Relaxed structures from a DFT study of the aqueous cleavage of the B-O bond of [B(OH)3-OSiH3]⁻ (a cluster model of borosilicate glass) by water; 3 further explicit waters

They can include metastable forms and fragments. Learned potentials proposed many of the starting structures.

The reactants' complex (1 B, 14 H, 8 O and 1 Si atoms, charge -1, singlet), relaxed in B3LYP-D4 in a continuum of water:
24
pbc="F F F"
O -0.572 1.213 -1.379
B 0.641 0.377 -1.496
O 1.665 1.009 -2.34
O 0.16 -0.91 -2.025
O 1.284 0.158 -0.16
Si 2.385 1.118 0.581
O -2.584 0.517 0.334
O -1.233 0.111 2.783
O -1.896 -2.054 -0.612
O 0.125 -1.797 1.362
H -0.333 2.138 -1.232
H 1.295 1.24 -3.203
H 0.893 -1.537 -2.095
H 2.458 0.69 2.001
H 3.743 0.994 -0.01
H 1.989 2.551 0.535
H -1.846 0.809 -0.259
H -2.175 0.444 1.224
H -0.727 -0.638 2.375
H -1.775 -0.296 3.476
H -1.176 -1.695 -1.189
H -2.311 -1.236 -0.256
H -0.611 -2.078 0.775
H 0.599 -1.129 0.807

The products' complex (1 B, 14 H, 8 O and 1 Si atoms, charge -1, singlet), relaxed in B3LYP-D4 in a continuum of water:
24
pbc="F F F"
O -0.891 1.364 0.958
B -1.815 0.448 0.276
O -1.242 0.107 -1.056
O -3.122 1.115 0.153
O 1.294 0.154 -1.564
Si 1.953 1.647 -1.809
O 2.167 -1.565 0.444
O -0.208 -2.876 0.965
O -1.912 -0.811 1.046
O 1.418 0.533 2.198
H -0.811 2.203 0.484
H -1.772 -0.551 -1.527
H -3.756 0.548 -0.309
H 3.408 1.446 -2.008
H 1.375 2.3 -3.013
H 1.734 2.543 -0.645
H 1.935 -0.996 -0.323
H 1.351 -2.098 0.601
H -0.513 -3.447 0.244
H -0.853 -2.116 0.986
H -2.381 -0.677 1.881
H 0.3 0.107 -1.365
H 1.746 -0.207 1.642
H 0.595 0.829 1.741

An intermediate (1 B, 14 H, 8 O and 1 Si atoms, charge -1, singlet), relaxed in B3LYP-D4 in a continuum of water:
24
pbc="F F F"
O -0.255 1.91 0.038
B 0.648 2.296 -0.912
O 1.121 1.519 -1.933
O 1.109 3.598 -0.801
O -1.332 -0.443 -0.013
Si -2.933 -0.645 -0.046
O 0.351 -1.468 1.688
O 0.358 -1.044 -1.937
O 2.169 -2.321 -0.176
O 1.042 1.135 2.491
H -0.663 0.984 -0.042
H 0.853 0.183 2.339
H 1.763 3.816 -1.481
H -3.404 -1.281 -1.315
H -3.419 -1.517 1.068
H -3.673 0.649 0.075
H -0.368 -1.122 1.064
H -0.084 -2.101 2.278
H 0.823 0.567 -1.939
H -0.352 -0.892 -1.245
H 1.572 -2.061 0.57
H 2.977 -1.803 -0.042
H 1.061 -1.521 -1.442
H 0.633 1.561 1.712
